Relaxed structures from a DFT study of gaseous Pd(OAc)2; name: bis(acetato)palladium

They can include metastable forms and fragments. An ion may have rearranged or come apart. Learned potentials proposed many of the starting structures.

The neutral form of Pd(OAc)2 (4 C, 6 H, 4 O and 1 Pd atoms, singlet), relaxed in ωB97X-D3(BJ):
15
pbc="F F F"
Pd 0.023 -0.02 -0.026
O 1.217 1.63 -0.118
C 0.547 2.054 -1.116
C 0.851 3.363 -1.771
O -0.413 1.312 -1.507
H 0.312 4.155 -1.228
H 0.508 3.355 -2.814
H 1.927 3.574 -1.711
O 0.459 -1.351 1.455
C -0.509 -2.087 1.072
C -0.864 -3.354 1.783
O -1.173 -1.668 0.068
H -1.539 -3.105 2.617
H -1.385 -4.039 1.101
H 0.04 -3.82 2.197

The cation of Pd(OAc)2 (4 C, 6 H, 4 O and 1 Pd atoms, charge +1, doublet), relaxed in ωB97X-D3(BJ):
15
pbc="F F F"
Pd 0.002 0.001 0.001
O -0.075 1.34 -1.482
C -0.6 2.223 -0.71
C -0.941 3.595 -1.138
O -0.769 1.78 0.485
H -1.172 3.609 -2.211
H -1.777 3.98 -0.538
H -0.058 4.232 -0.959
O 0.773 -1.779 -0.484
C 0.602 -2.222 0.711
C 0.939 -3.596 1.137
O 0.079 -1.338 1.483
H 1.17 -3.611 2.211
H 0.054 -4.23 0.959
H 1.773 -3.983 0.537

The anion of Pd(OAc)2 (4 C, 6 H, 4 O and 1 Pd atoms, charge -1, doublet), relaxed in ωB97X-D3(BJ):
15
pbc="F F F"
Pd 0.026 -0.02 -0.025
O 1.426 1.793 -0.371
C 0.61 2.247 -1.219
C 0.916 3.582 -1.889
O -0.466 1.66 -1.522
H 0.361 4.375 -1.361
H 0.576 3.573 -2.935
H 1.99 3.812 -1.835
O 0.516 -1.698 1.475
C -0.564 -2.28 1.179
C -0.924 -3.572 1.904
O -1.377 -1.829 0.325
H -1.652 -3.338 2.698
H -1.402 -4.279 1.21
H -0.035 -4.026 2.364
